Relaxed structures from a DFT study of the reaction Ge2H6(g) → GeH3* + GeH3* (dissociative adsorption) at the two atoms of one dimer (bare Ge and bare Ge) on otherwise H-covered Ge0.875Sn0.125(001)-2×1, strained to the lattice of Ge (−1.9%)

They can include metastable forms and reference structures, such as a clean host or a free molecule. Learned potentials proposed many of the starting structures, and made any amorphous part.

A slab (Ge99H46Sn13), relaxed in r2SCAN+rVV10 with the first 64 atoms held:
158
Lattice="16.001 0 0 0 16.001 0 0 0 27.5" pbc="T T F"
H 14.001 0.708 6
H 14.001 3.292 6
H 14.001 4.708 6
H 14.001 7.292 6
H 2 0.843 6.119
H 6 0.843 6.119
H 10.001 0.843 6.119
H 2 3.157 6.119
H 6 3.157 6.119
H 10.001 3.157 6.119
H 2 4.844 6.119
H 6 4.844 6.119
H 10.001 4.844 6.119
H 2 7.157 6.119
H 6 7.157 6.119
H 10.001 7.157 6.119
H 2 8.844 6.119
H 6 8.844 6.119
H 10.001 8.844 6.119
H 14.001 8.844 6.119
H 2 11.157 6.119
H 6 11.157 6.119
H 10.001 11.157 6.119
H 14.001 11.157 6.119
H 2 12.844 6.119
H 6 12.844 6.119
H 10.001 12.844 6.119
H 14.001 12.844 6.119
H 2 15.158 6.119
H 6 15.158 6.119
H 10.001 15.158 6.119
H 14.001 15.158 6.119
Ge 2 2 7.136
Ge 6 2 7.136
Ge 10.001 2 7.136
Sn 14.001 2 7.136
Ge 2 6 7.136
Ge 6 6 7.136
Ge 10.001 6 7.136
Sn 14.001 6 7.136
Ge 2 10.001 7.136
Ge 6 10.001 7.136
Ge 10.001 10.001 7.136
Ge 14.001 10.001 7.136
Ge 2 14.001 7.136
Ge 6 14.001 7.136
Ge 10.001 14.001 7.136
Ge 14.001 14.001 7.136
Ge 0 2 8.596
Sn 4 2 8.596
Ge 8.001 2 8.596
Ge 12.001 2 8.596
Sn 0 6 8.596
Ge 4 6 8.596
Ge 8.001 6 8.596
Ge 12.001 6 8.596
Ge 0 10.001 8.596
Ge 4 10.001 8.596
Ge 8.001 10.001 8.596
Ge 12.001 10.001 8.596
Ge 0 14.001 8.596
Ge 4 14.001 8.596
Ge 8.001 14.001 8.596
Ge 12.001 14.001 8.596
Ge 8.003 0.002 10.035
Ge 12.022 0.001 10.033
Ge 7.88 4.011 9.995
Ge 12.088 3.993 9.988
Ge 4.001 7.997 10.011
Ge 11.962 8.007 9.978
Ge 4.027 12.004 10.001
Ge 7.994 12.007 9.998
Ge 12.038 11.996 10.027
Ge 15.987 11.999 10.017
Ge 15.938 15.998 10.019
Ge -0.001 3.898 10.115
Ge 3.998 4.099 10.114
Ge 0.091 8.106 10.071
Sn 7.958 7.989 10.199
Sn 4.039 15.903 10.278
Ge 2.05 8.028 11.45
Ge 2.009 12.006 11.386
Ge 10.011 12 11.374
Ge 10.016 15.979 11.394
Ge 13.998 3.852 11.521
Ge 1.988 4 11.468
Sn 10.001 4.026 11.481
Ge 14.016 12.038 11.53
Ge 6.021 12.073 11.482
Ge 1.823 15.981 11.537
Ge 13.984 15.99 11.54
Ge 5.969 4.031 11.577
Ge 5.827 7.929 11.649
Ge 10.137 8.037 11.557
Sn 14 8.104 11.562
Ge 6.172 15.987 11.713
Ge 1.935 2.008 12.848
Ge 1.959 6.013 12.824
Ge 2.021 10.033 12.819
Ge 10.071 10.065 12.846
Ge 1.945 13.957 12.841
Ge 10.01 13.98 12.753
Ge 10.004 1.883 12.887
Ge 5.934 2.036 13.038
Ge 10.044 6.12 13.017
Ge 14.004 14.004 12.99
Ge 13.965 1.941 13.06
Ge 5.914 5.973 13.119
Ge 14.029 10.157 13.133
Ge 6.062 13.961 13.091
Sn 14.001 5.883 13.167
Sn 6.035 10.046 13.166
Ge 3.857 2.041 14.336
Ge 3.895 13.918 14.338
Ge 11.91 13.982 14.289
Ge 11.884 1.946 14.418
Ge 0.058 2.025 14.396
Ge 3.82 6.008 14.386
Ge 0.138 10.031 14.382
Ge 11.956 10.075 14.434
Ge 8.177 13.923 14.368
Ge 0.053 13.971 14.379
Ge 0.199 5.982 14.507
Ge 8.289 9.946 14.527
Ge 3.798 10.027 14.498
Sn 8.028 1.962 14.602
Ge 11.89 5.935 14.667
Sn 8.042 6.216 14.702
Ge 10.968 8.046 15.445
Ge 3.266 4.002 15.644
Ge 0.786 3.963 15.724
Ge 0.734 8.035 15.689
Ge 3.213 7.995 15.687
Ge 0.695 12.016 15.693
Ge 3.18 12.024 15.708
Ge 8.83 12.004 15.677
Ge 11.302 12.063 15.676
Ge 11.314 15.913 15.658
Ge 0.581 15.991 15.656
Ge 11.242 3.888 15.803
Ge 8.823 15.792 15.786
Sn 3.248 15.98 15.804
Ge 8.78 4.031 15.964
Ge 8.645 8.259 16.33
H 15.919 15.979 17.045
H 3.871 3.965 17.058
H 3.771 7.961 17.119
H 0.17 8.078 17.119
H 0.127 11.982 17.122
H 3.736 12.098 17.14
H 8.289 12.066 17.115
H 11.914 12.134 17.084
H 11.921 15.833 17.07
H 11.904 3.818 17.191
H 0.258 3.961 17.168
H 8.367 15.588 17.24
H 8.37 3.956 17.443
H 3.859 15.985 17.412

A slab (Ge101H52Sn13), relaxed in r2SCAN+rVV10 with the first 64 atoms held:
166
Lattice="16.001 0 0 0 16.001 0 0 0 27.5" pbc="T T F"
H 14.001 0.708 6
H 14.001 3.292 6
H 14.001 4.708 6
H 14.001 7.292 6
H 2 0.843 6.119
H 6 0.843 6.119
H 10.001 0.843 6.119
H 2 3.157 6.119
H 6 3.157 6.119
H 10.001 3.157 6.119
H 2 4.844 6.119
H 6 4.844 6.119
H 10.001 4.844 6.119
H 2 7.157 6.119
H 6 7.157 6.119
H 10.001 7.157 6.119
H 2 8.844 6.119
H 6 8.844 6.119
H 10.001 8.844 6.119
H 14.001 8.844 6.119
H 2 11.157 6.119
H 6 11.157 6.119
H 10.001 11.157 6.119
H 14.001 11.157 6.119
H 2 12.844 6.119
H 6 12.844 6.119
H 10.001 12.844 6.119
H 14.001 12.844 6.119
H 2 15.158 6.119
H 6 15.158 6.119
H 10.001 15.158 6.119
H 14.001 15.158 6.119
Ge 2 2 7.136
Ge 6 2 7.136
Ge 10.001 2 7.136
Sn 14.001 2 7.136
Ge 2 6 7.136
Ge 6 6 7.136
Ge 10.001 6 7.136
Sn 14.001 6 7.136
Ge 2 10.001 7.136
Ge 6 10.001 7.136
Ge 10.001 10.001 7.136
Ge 14.001 10.001 7.136
Ge 2 14.001 7.136
Ge 6 14.001 7.136
Ge 10.001 14.001 7.136
Ge 14.001 14.001 7.136
Ge 0 2 8.596
Sn 4 2 8.596
Ge 8.001 2 8.596
Ge 12.001 2 8.596
Sn 0 6 8.596
Ge 4 6 8.596
Ge 8.001 6 8.596
Ge 12.001 6 8.596
Ge 0 10.001 8.596
Ge 4 10.001 8.596
Ge 8.001 10.001 8.596
Ge 12.001 10.001 8.596
Ge 0 14.001 8.596
Ge 4 14.001 8.596
Ge 8.001 14.001 8.596
Ge 12.001 14.001 8.596
Ge 8.005 0.002 10.034
Ge 12.023 0.001 10.033
Ge 7.88 4.009 9.99
Ge 12.083 3.994 9.992
Ge 4.002 7.996 10.01
Ge 11.962 8.007 9.979
Ge 4.026 12.004 9.999
Ge 7.994 12.009 9.995
Ge 12.036 11.995 10.029
Ge 15.986 11.999 10.017
Ge 15.938 15.998 10.02
Ge 15.996 3.899 10.117
Ge 3.996 4.098 10.112
Ge 0.091 8.106 10.072
Sn 7.963 7.989 10.198
Sn 4.041 15.903 10.278
Ge 2.051 8.026 11.45
Ge 2.008 12.005 11.386
Ge 10.007 12 11.376
Ge 10.018 15.978 11.396
Ge 13.995 3.86 11.528
Ge 1.987 3.998 11.466
Sn 9.992 4.027 11.483
Ge 14.017 12.037 11.534
Ge 6.022 12.077 11.475
Ge 1.825 15.979 11.536
Ge 13.985 15.992 11.542
Ge 5.971 4.029 11.569
Ge 5.829 7.929 11.643
Ge 10.138 8.033 11.558
Sn 14.001 8.099 11.565
Ge 6.176 15.987 11.711
Ge 1.939 2.005 12.846
Ge 1.963 6.01 12.824
Ge 2.026 10.032 12.819
Ge 10.067 10.064 12.842
Ge 1.947 13.956 12.842
Ge 10.012 13.98 12.756
Ge 10.005 1.884 12.887
Ge 5.942 2.035 13.032
Ge 10.047 6.114 13.016
Ge 14.004 14.005 12.993
Ge 13.965 1.945 13.063
Ge 5.928 5.97 13.105
Ge 14.032 10.153 13.136
Ge 6.067 13.961 13.089
Sn 14 5.887 13.186
Sn 6.046 10.05 13.152
Ge 3.866 2.037 14.329
Ge 3.899 13.918 14.335
Ge 11.911 13.991 14.296
Ge 0.063 2.022 14.396
Ge 11.884 1.958 14.421
Ge 3.837 6.001 14.371
Ge 0.144 10.03 14.385
Ge 11.943 10.091 14.411
Ge 8.18 13.923 14.372
Ge 0.054 13.97 14.381
Ge 0.208 5.977 14.516
Ge 8.287 9.933 14.524
Ge 3.813 10.032 14.487
Sn 8.031 1.967 14.603
Ge 11.868 5.96 14.657
Sn 8.043 6.239 14.694
Ge 11.008 8.087 15.536
Ge 3.286 3.999 15.637
Ge 0.81 3.954 15.724
Ge 0.776 8.034 15.679
Ge 3.251 7.992 15.67
Ge 0.702 12.015 15.695
Ge 3.188 12.022 15.707
Ge 8.83 11.996 15.672
Ge 11.305 12.066 15.674
Ge 11.313 15.925 15.66
Ge 0.587 15.99 15.657
Ge 11.239 3.908 15.8
Ge 8.822 15.796 15.786
Sn 3.255 15.979 15.801
Ge 8.775 4.046 15.953
Ge 8.609 8.268 16.35
H 14.265 5.721 16.988
H 15.926 15.98 17.046
H 3.887 3.965 17.052
H 3.798 7.957 17.107
H 0.255 8.086 17.127
H 13.947 9.477 17.116
H 0.135 11.976 17.125
H 3.745 12.095 17.138
H 8.291 12.058 17.112
H 11.92 12.118 17.085
H 11.92 15.842 17.073
H 11.889 3.822 17.193
H 0.303 3.938 17.177
H 8.367 15.592 17.241
H 11.763 8.329 17.292
H 8.366 3.965 17.433
H 3.868 15.986 17.409
Ge 13.152 8.555 18.031
Ge 14.042 6.349 18.355
H 13.016 5.542 19.14
H 15.353 6.417 19.123
H 12.742 9.286 19.305

A slab (Ge101H52Sn13), relaxed in r2SCAN+rVV10 with the first 64 atoms held:
166
Lattice="16.001 0 0 0 16.001 0 0 0 27.5" pbc="T T F"
H 14.001 0.708 6
H 14.001 3.292 6
H 14.001 4.708 6
H 14.001 7.292 6
H 2 0.843 6.119
H 6 0.843 6.119
H 10.001 0.843 6.119
H 2 3.157 6.119
H 6 3.157 6.119
H 10.001 3.157 6.119
H 2 4.844 6.119
H 6 4.844 6.119
H 10.001 4.844 6.119
H 2 7.157 6.119
H 6 7.157 6.119
H 10.001 7.157 6.119
H 2 8.844 6.119
H 6 8.844 6.119
H 10.001 8.844 6.119
H 14.001 8.844 6.119
H 2 11.157 6.119
H 6 11.157 6.119
H 10.001 11.157 6.119
H 14.001 11.157 6.119
H 2 12.844 6.119
H 6 12.844 6.119
H 10.001 12.844 6.119
H 14.001 12.844 6.119
H 2 15.158 6.119
H 6 15.158 6.119
H 10.001 15.158 6.119
H 14.001 15.158 6.119
Ge 2 2 7.136
Ge 6 2 7.136
Ge 10.001 2 7.136
Sn 14.001 2 7.136
Ge 2 6 7.136
Ge 6 6 7.136
Ge 10.001 6 7.136
Sn 14.001 6 7.136
Ge 2 10.001 7.136
Ge 6 10.001 7.136
Ge 10.001 10.001 7.136
Ge 14.001 10.001 7.136
Ge 2 14.001 7.136
Ge 6 14.001 7.136
Ge 10.001 14.001 7.136
Ge 14.001 14.001 7.136
Ge 0 2 8.596
Sn 4 2 8.596
Ge 8.001 2 8.596
Ge 12.001 2 8.596
Sn 0 6 8.596
Ge 4 6 8.596
Ge 8.001 6 8.596
Ge 12.001 6 8.596
Ge 0 10.001 8.596
Ge 4 10.001 8.596
Ge 8.001 10.001 8.596
Ge 12.001 10.001 8.596
Ge 0 14.001 8.596
Ge 4 14.001 8.596
Ge 8.001 14.001 8.596
Ge 12.001 14.001 8.596
Ge 8.003 0.003 10.034
Ge 12.022 0.001 10.032
Ge 7.874 4.008 9.989
Ge 12.083 3.994 9.99
Ge 4.004 7.997 10.012
Ge 11.961 8.007 9.978
Ge 4.028 12.003 10.001
Ge 7.994 12.007 9.998
Ge 12.036 11.995 10.029
Ge 15.988 11.999 10.017
Ge 15.94 15.998 10.019
Ge -0.001 3.897 10.115
Ge 3.997 4.099 10.114
Ge 0.093 8.106 10.071
Sn 7.96 7.99 10.199
Sn 4.041 15.903 10.278
Ge 2.009 12.004 11.387
Ge 10.008 11.994 11.38
Ge 10.016 15.979 11.393
Ge 13.998 3.853 11.519
Ge 1.987 4 11.468
Sn 9.988 4.019 11.476
Ge 2.052 8.028 11.45
Ge 14.018 12.037 11.529
Ge 6.023 12.071 11.483
Ge 1.825 15.981 11.537
Ge 13.986 15.993 11.537
Ge 5.969 4.032 11.577
Ge 5.83 7.93 11.65
Ge 10.137 8.035 11.558
Sn 14.001 8.105 11.56
Ge 6.174 15.989 11.714
Ge 10.008 13.981 12.749
Ge 1.937 2.008 12.848
Ge 1.963 6.013 12.825
Ge 2.026 10.032 12.822
Ge 1.947 13.957 12.842
Ge 10.005 1.881 12.888
Ge 10.071 10.06 12.855
Ge 5.939 2.037 13.038
Ge 10.033 6.107 13.001
Ge 14.008 14.007 12.985
Ge 13.966 1.943 13.059
Ge 5.926 5.974 13.119
Ge 14.035 10.157 13.133
Ge 6.065 13.96 13.091
Sn 14.009 5.884 13.163
Sn 6.049 10.045 13.169
Ge 3.861 2.042 14.335
Ge 3.898 13.919 14.338
Ge 11.912 13.996 14.278
Ge 0.059 2.026 14.396
Ge 11.887 1.955 14.42
Ge 3.828 6.006 14.382
Ge 0.142 10.03 14.386
Ge 11.955 10.084 14.42
Ge 8.18 13.925 14.371
Ge 0.053 13.972 14.379
Ge 0.202 5.982 14.509
Ge 8.297 9.926 14.545
Ge 3.807 10.027 14.497
Sn 8.033 1.968 14.605
Ge 11.87 5.938 14.611
Sn 8.05 6.238 14.705
Ge 11.048 8.055 15.528
Ge 3.271 4.002 15.644
Ge 0.791 3.962 15.725
Ge 0.747 8.033 15.689
Ge 3.227 7.993 15.685
Ge 0.698 12.017 15.693
Ge 3.183 12.023 15.709
Ge 8.837 12.001 15.674
Ge 11.312 12.077 15.661
Ge 11.317 15.92 15.655
Ge 0.583 15.992 15.656
Ge 11.252 3.909 15.794
Ge 8.826 15.795 15.786
Sn 3.25 15.981 15.802
Ge 8.788 4.043 15.956
Ge 8.657 8.257 16.366
H 15.921 15.979 17.045
H 3.875 3.965 17.058
H 3.78 7.958 17.12
H 0.192 8.073 17.125
H 0.129 11.982 17.124
H 3.737 12.1 17.142
H 8.304 12.075 17.117
H 11.938 12.175 17.066
H 11.927 15.827 17.067
H 11.918 3.848 17.181
H 0.264 3.961 17.17
H 12.069 8.016 17.174
H 13.807 9.772 17.224
H 8.374 15.589 17.242
H 8.381 3.96 17.437
H 3.859 15.986 17.412
Ge 12.899 8.964 18.141
H 10.103 10.556 18.511
H 13.719 7.971 18.959
Ge 11.289 10.225 19.401
H 11.955 11.499 19.902
H 10.838 9.374 20.58

A slab (Ge101H52Sn13), relaxed in r2SCAN+rVV10 with the first 64 atoms held:
166
Lattice="16.001 0 0 0 16.001 0 0 0 27.5" pbc="T T F"
H 14.001 0.708 6
H 14.001 3.292 6
H 14.001 4.708 6
H 14.001 7.292 6
H 2 0.843 6.119
H 6 0.843 6.119
H 10.001 0.843 6.119
H 2 3.157 6.119
H 6 3.157 6.119
H 10.001 3.157 6.119
H 2 4.844 6.119
H 6 4.844 6.119
H 10.001 4.844 6.119
H 2 7.157 6.119
H 6 7.157 6.119
H 10.001 7.157 6.119
H 2 8.844 6.119
H 6 8.844 6.119
H 10.001 8.844 6.119
H 14.001 8.844 6.119
H 2 11.157 6.119
H 6 11.157 6.119
H 10.001 11.157 6.119
H 14.001 11.157 6.119
H 2 12.844 6.119
H 6 12.844 6.119
H 10.001 12.844 6.119
H 14.001 12.844 6.119
H 2 15.158 6.119
H 6 15.158 6.119
H 10.001 15.158 6.119
H 14.001 15.158 6.119
Ge 2 2 7.136
Ge 6 2 7.136
Ge 10.001 2 7.136
Sn 14.001 2 7.136
Ge 2 6 7.136
Ge 6 6 7.136
Ge 10.001 6 7.136
Sn 14.001 6 7.136
Ge 2 10.001 7.136
Ge 6 10.001 7.136
Ge 10.001 10.001 7.136
Ge 14.001 10.001 7.136
Ge 2 14.001 7.136
Ge 6 14.001 7.136
Ge 10.001 14.001 7.136
Ge 14.001 14.001 7.136
Ge 0 2 8.596
Sn 4 2 8.596
Ge 8.001 2 8.596
Ge 12.001 2 8.596
Sn 0 6 8.596
Ge 4 6 8.596
Ge 8.001 6 8.596
Ge 12.001 6 8.596
Ge 0 10.001 8.596
Ge 4 10.001 8.596
Ge 8.001 10.001 8.596
Ge 12.001 10.001 8.596
Ge 0 14.001 8.596
Ge 4 14.001 8.596
Ge 8.001 14.001 8.596
Ge 12.001 14.001 8.596
Ge 8.003 0.002 10.034
Ge 12.023 0.001 10.032
Ge 7.875 4.009 9.991
Ge 12.082 3.994 9.99
Ge 4.004 7.997 10.012
Ge 11.96 8.007 9.979
Ge 4.028 12.004 10
Ge 7.994 12.007 9.998
Ge 12.037 11.996 10.028
Ge 15.989 12 10.016
Ge 15.939 15.998 10.019
Ge 15.999 3.898 10.115
Ge 3.996 4.099 10.114
Ge 0.092 8.106 10.071
Sn 7.962 7.99 10.2
Sn 4.04 15.903 10.278
Ge 2.052 8.028 11.449
Ge 2.011 12.005 11.386
Ge 10.009 11.996 11.377
Ge 10.017 15.976 11.393
Ge 13.996 3.855 11.52
Ge 1.986 4.001 11.468
Sn 9.989 4.022 11.478
Ge 14.019 12.041 11.527
Ge 6.022 12.072 11.481
Ge 1.824 15.982 11.537
Ge 13.985 15.993 11.539
Ge 5.968 4.032 11.576
Ge 5.83 7.929 11.649
Ge 10.138 8.032 11.561
Sn 14 8.102 11.562
Ge 6.174 15.987 11.713
Ge 1.936 2.008 12.848
Ge 1.961 6.014 12.825
Ge 2.028 10.033 12.82
Ge 10.075 10.062 12.85
Ge 1.947 13.957 12.841
Ge 10.009 13.979 12.753
Ge 10.007 1.88 12.883
Ge 5.935 2.036 13.034
Ge 10.036 6.106 13.011
Ge 14.006 14.007 12.988
Ge 13.965 1.944 13.06
Ge 5.922 5.973 13.12
Ge 14.04 10.16 13.127
Ge 6.066 13.96 13.091
Sn 14.003 5.883 13.17
Sn 6.045 10.046 13.164
Ge 3.86 2.042 14.336
Ge 3.898 13.919 14.337
Ge 11.912 13.993 14.287
Ge 0.059 2.026 14.397
Ge 11.885 1.955 14.419
Ge 3.825 6.008 14.384
Ge 0.145 10.032 14.381
Ge 11.962 10.101 14.414
Ge 8.181 13.922 14.374
Ge 0.054 13.972 14.379
Ge 0.201 5.984 14.508
Ge 8.295 9.935 14.532
Ge 3.807 10.027 14.497
Sn 8.031 1.962 14.595
Ge 11.869 5.939 14.631
Sn 8.045 6.234 14.706
Ge 11.055 8.075 15.516
Ge 3.27 4.003 15.644
Ge 0.79 3.964 15.724
Ge 0.741 8.036 15.688
Ge 3.222 7.995 15.686
Ge 0.699 12.017 15.692
Ge 3.184 12.024 15.708
Ge 8.838 11.998 15.677
Ge 11.313 12.075 15.674
Ge 11.315 15.922 15.657
Ge 0.582 15.992 15.655
Ge 11.245 3.903 15.801
Ge 8.824 15.795 15.785
Sn 3.25 15.98 15.802
Ge 8.777 4.034 15.953
Ge 8.661 8.265 16.341
H 15.921 15.98 17.045
H 3.874 3.965 17.058
H 3.777 7.959 17.12
H 0.178 8.08 17.12
H 12.14 8.188 17.101
H 0.13 11.979 17.121
H 3.739 12.1 17.14
H 8.305 12.059 17.119
H 11.934 12.148 17.081
H 11.924 15.836 17.069
H 11.907 3.832 17.19
H 0.263 3.962 17.169
H 8.369 15.595 17.241
H 8.358 3.934 17.43
H 3.858 15.985 17.412
H 10.069 5.812 18.251
Ge 11.781 8.521 18.616
H 11.1 9.88 18.565
H 13.169 8.642 19.243
Ge 10.435 6.701 19.43
H 9.183 7.247 20.093
H 11.258 5.909 20.439
